Relaxed crystal structures

Ca5TeSe4 (R-3m), relaxed in r2SCAN+rVV10:
{"group": "R-3m", "cell": {"a": 4.236, "c": 52.006}, "sites": [["Te", "3a", 0, 0, 0], ["Ca", "6c", 0, 0, 0.1018], ["Se", "6c", 0, 0, 0.1991], ["Ca", "6c", 0, 0, 0.2964], ["Se", "6c", 0, 0, 0.4026], ["Ca", "3b", 0, 0, 0.5]]}

Li10Ca2Te3Se4 (P-3m1), relaxed in r2SCAN+rVV10:
{"group": "P-3m1", "cell": {"a": 4.353, "c": 24.928}, "sites": [["Te", "1a", 0, 0, 0], ["Ca", "2d", "1/3", "2/3", 0.0753], ["Te", "2d", "1/3", "2/3", 0.8491], ["Se", "2c", 0, 0, 0.2955], ["Se", "2d", "1/3", "2/3", 0.4318], ["Li", "2c", 0, 0, 0.1921], ["Li", "2d", "1/3", "2/3", 0.7368], ["Li", "2d", "1/3", "2/3", 0.3288], ["Li", "2c", 0, 0, 0.3986], ["Li", "2d", "1/3", "2/3", 0.5349]]}

KLaTeSe (R3m), relaxed in r2SCAN+rVV10:
{"group": "R3m", "cell": {"a": 4.542, "c": 23.478}, "sites": [["La", "3a", 0, 0, 0], ["Te", "3a", 0, 0, 0.2536], ["K", "3a", 0, 0, 0.4899], ["Se", "3a", 0, 0, 0.7322]]}

KNdTeSe (R3m), relaxed in r2SCAN+rVV10:
{"group": "R3m", "cell": {"a": 4.443, "c": 23.565}, "sites": [["Nd", "3a", 0, 0, 0], ["Te", "3a", 0, 0, 0.2546], ["K", "3a", 0, 0, 0.4897], ["Se", "3a", 0, 0, 0.732]]}

NaAcTeSe (R3m), relaxed in r2SCAN+rVV10:
{"group": "R3m", "cell": {"a": 4.619, "c": 21.472}, "sites": [["Ac", "3a", 0, 0, 0], ["Te", "3a", 0, 0, 0.2412], ["Na", "3a", 0, 0, 0.4909], ["Se", "3a", 0, 0, 0.7413]]}

Sr5TeSe4 (R-3m), relaxed in r2SCAN+rVV10:
{"group": "R-3m", "cell": {"a": 4.471, "c": 54.874}, "sites": [["Te", "3a", 0, 0, 0], ["Sr", "6c", 0, 0, 0.1017], ["Se", "6c", 0, 0, 0.1992], ["Sr", "6c", 0, 0, 0.2966], ["Se", "6c", 0, 0, 0.4025], ["Sr", "3b", 0, 0, 0.5]]}

Ca2TeSe (Fd-3m), relaxed in r2SCAN+rVV10:
{"group": "Fd-3m", "origin": 2, "cell": {"a": 12.256}, "sites": [["Ca", "32e", 0.2446, 0.2446, 0.2446], ["Se", "16c", 0, 0, 0], ["Te", "16d", 0.5, 0.5, 0.5]]}
